Relaxed structures: Cd0.0625Mg0.9375Se0.9375Te0.0625/MgSe0.9375Te0.0625 on Hg0.6875Zn0.3125Se(001)

Each layer is strained to the substrate's lattice, and an alloy is one quasirandom cell.

A superlattice of the two layers (Cd2Mg46Se45Te3), relaxed in r2SCAN:
96
Lattice="8.4867 0 0 0 8.4867 0 0 0 35.5395" pbc="T T T"
Mg 4.243 4.275 0.701
Mg 4.243 8.456 0.689
Mg 0 4.263 0.783
Cd 0 8.468 0.766
Se 2.152 4.279 2.203
Se 6.335 4.279 2.203
Se 2.207 8.452 2.247
Se 6.28 8.452 2.247
Mg 2.243 2.133 3.621
Mg 6.244 2.133 3.621
Mg 2.137 6.354 3.741
Mg 6.349 6.354 3.741
Te 0 2.122 5.19
Se 4.243 2.127 5.221
Se 0 6.364 5.198
Se 4.243 6.362 5.225
Mg 4.243 4.248 6.69
Mg 4.243 8.485 6.689
Mg 0 4.349 6.784
Mg 0 8.38 6.784
Se 2.149 4.258 8.193
Se 6.338 4.258 8.193
Se 2.145 8.473 8.201
Se 6.341 8.473 8.201
Mg 2.131 2.126 9.644
Mg 6.356 2.126 9.644
Mg 2.143 6.362 9.667
Mg 6.344 6.362 9.667
Se 4.243 2.124 11.129
Se 0 2.18 11.088
Se 0 6.311 11.089
Se 4.243 6.364 11.128
Cd 0 0.005 12.616
Mg 0 4.245 12.625
Mg 4.243 4.257 12.582
Mg 4.243 8.476 12.573
Se 2.141 4.27 14.066
Se 6.345 4.27 14.066
Se 2.197 8.46 14.115
Se 6.29 8.46 14.115
Mg 2.24 2.135 15.492
Mg 6.247 2.135 15.492
Mg 2.137 6.352 15.603
Mg 6.35 6.351 15.603
Te 0 2.123 17.069
Se 4.243 2.13 17.091
Se 0 6.362 17.061
Se 4.243 6.356 17.081
Mg 4.243 8.476 18.546
Mg 4.243 4.253 18.563
Mg 0 4.357 18.657
Mg 0 8.371 18.651
Se 2.15 4.27 20.07
Se 6.336 4.27 20.07
Se 2.153 8.459 20.062
Se 6.334 8.459 20.062
Mg 2.138 2.119 21.493
Mg 6.349 2.119 21.493
Mg 2.15 6.366 21.555
Mg 6.337 6.366 21.555
Se 0 2.12 22.92
Se 4.243 2.121 22.98
Se 0 6.365 22.982
Se 4.243 6.365 23.041
Mg 0 0.027 24.405
Mg 0 4.215 24.405
Mg 4.243 0.014 24.47
Mg 4.243 4.228 24.47
Se 2.095 0.031 25.895
Se 6.392 0.031 25.895
Se 2.095 4.211 25.897
Se 6.392 4.211 25.897
Mg 2.007 6.365 27.301
Mg 6.48 6.365 27.301
Mg 2.111 2.12 27.411
Mg 6.376 2.12 27.411
Se 0 2.119 28.887
Se 4.243 2.115 28.872
Se 0 6.366 28.896
Te 4.243 6.369 28.881
Mg 0 0.008 30.366
Mg 0 4.233 30.359
Mg 4.243 0.113 30.472
Mg 4.243 4.129 30.453
Se 2.092 0.026 31.881
Se 6.395 0.026 31.881
Se 2.098 4.215 31.863
Se 6.388 4.215 31.863
Mg 2.117 6.357 33.297
Mg 6.369 6.358 33.297
Mg 2.105 2.128 33.364
Mg 6.382 2.128 33.364
Se 4.243 6.363 34.742
Se 4.243 2.125 34.808
Se 0 2.183 34.824
Se 0 6.303 34.758
